Relaxed structures from a DFT study of the aqueous cleavage of the Si-N bond of Si(NH2)2-NH in the ring Si(NH2)2NH(SiH2NH) (a cluster model of silicon nitride) by HF with H3O⁺; 3 further explicit waters, its parts already together

They can include metastable forms and fragments. Learned potentials proposed many of the starting structures.

The reactants' complex (1 F, 18 H, 4 N, 4 O and 2 Si atoms, charge +1, singlet), relaxed in B3LYP-D4 in a continuum of water:
29
pbc="F F F"
N -0.138 2.471 -0.717
Si 1.203 1.558 -0.184
N 2.107 1.121 -1.526
N 0.508 0.173 0.851
Si 1.555 0.692 2.253
N 2.121 1.943 1.216
F -0.663 -1.287 -2.636
O -2.341 -0.35 0.909
O 0.564 -2.351 -0.462
O -1.949 0.462 -1.634
O -1.619 -2.955 1.111
H -0.764 2.866 -0.013
H 0.025 3.16 -1.452
H 3.041 0.727 -1.45
H 1.705 1.005 -2.454
H 0.692 -0.775 0.45
H 2.515 -0.368 2.613
H 0.72 1.091 3.401
H 2.811 2.674 1.367
H -0.521 0.186 1.01
H -2.22 0.142 -0.733
H -2.209 -1.327 1.028
H -3.09 -0.1 1.47
H 1.315 -2.929 -0.661
H 0.207 -2.053 -1.329
H -1.34 1.221 -1.435
H -1.225 -0.513 -2.202
H -2.186 -3.608 0.675
H -0.824 -2.873 0.532

The products' complex (1 F, 18 H, 4 N, 4 O and 2 Si atoms, charge +1, singlet), relaxed in B3LYP-D4 in a continuum of water:
29
pbc="F F F"
N 0.439 -1.016 2.026
Si -0.267 0.207 0.671
N -0.741 1.431 -0.769
N 0.458 -1.043 -0.665
Si 2.232 -0.999 -1.02
N 3.12 -1.253 0.416
F 1.278 0.953 0.696
O -0.888 1.284 1.874
O -1.745 -0.642 0.519
O -3.053 2.729 1.051
O -1.045 -0.381 -3.105
H -0.166 -1.83 2.169
H 0.513 -0.544 2.932
H 3.411 -0.471 1
H -0.016 2.135 -0.933
H -0.06 -0.917 -1.556
H 2.45 0.28 -1.721
H 2.488 -2.149 -1.913
H -0.571 -0.383 -3.952
H 1.381 -1.364 1.793
H -2.317 2.206 1.454
H -3.821 2.14 1.085
H -0.236 1.901 2.234
H -1.863 -0.875 -3.271
H -2.446 -0.31 1.096
H -1.594 1.943 -0.515
H 3.797 -2.013 0.451
H 0.191 -1.993 -0.376
H -0.931 0.974 -1.672

An intermediate (1 F, 18 H, 4 N, 4 O and 2 Si atoms, charge +1, singlet), relaxed in B3LYP-D4 in a continuum of water:
29
pbc="F F F"
N 1.027 -0.892 -2.041
Si 1.343 -0.455 -0.123
N 2.966 -0.956 -0.294
N 1.438 0.175 1.601
Si 1.161 1.813 1.154
N 0.663 1.194 -0.418
F 0.199 -1.613 0.182
O -2.909 0.082 1.453
O -1.983 -0.848 -2.583
O -1.916 0.992 -0.711
O -0.838 -0.702 2.964
H 1.311 -1.849 -2.272
H 0.03 -0.824 -2.29
H 3.634 -0.867 0.466
H 3.367 -1.4 -1.115
H 2.111 -0.152 2.291
H 2.34 2.714 1.093
H 0.076 2.513 1.884
H 0.862 1.69 -1.288
H 1.539 -0.275 -2.68
H -2.331 0.632 0.165
H -2.16 -0.184 2.059
H -3.41 0.759 1.934
H -2.416 -1.681 -2.335
H -2.39 -0.589 -3.425
H -0.865 1.089 -0.558
H -2.027 0.288 -1.423
H -0.018 -0.39 2.48
H -0.805 -0.264 3.828

An intermediate (1 F, 18 H, 4 N, 4 O and 2 Si atoms, charge +1, singlet), relaxed in B3LYP-D4 in a continuum of water:
29
pbc="F F F"
N 1.194 0.726 0.056
Si 0.923 -0.574 -1.229
N -0.231 -0.134 -2.431
N 1.545 -2.133 -0.822
Si 0.319 -2.863 0.124
N -0.613 -1.342 -0.02
F 2.251 -0.045 -2.102
O -1.111 2.384 0.706
O 1.403 -0.383 2.685
O -1.252 0.249 2.406
O -1.719 2.244 -1.918
H 0.37 1.337 0.234
H 1.97 1.346 -0.202
H -1.142 1.462 -2.121
H -1.102 -0.656 -2.506
H 2.438 -2.496 -1.144
H -0.405 -3.995 -0.493
H 0.658 -3.176 1.526
H -1.516 -1.428 -0.497
H 0.449 -0.162 2.795
H -1.331 1.081 1.883
H -0.818 -0.848 0.865
H -0.91 3.293 0.975
H -2.053 0.184 2.946
H 1.43 0.319 0.99
H 0.145 0.034 -3.364
H 1.868 0.169 3.332
H -1.415 2.434 -0.239
H -1.347 2.973 -2.438
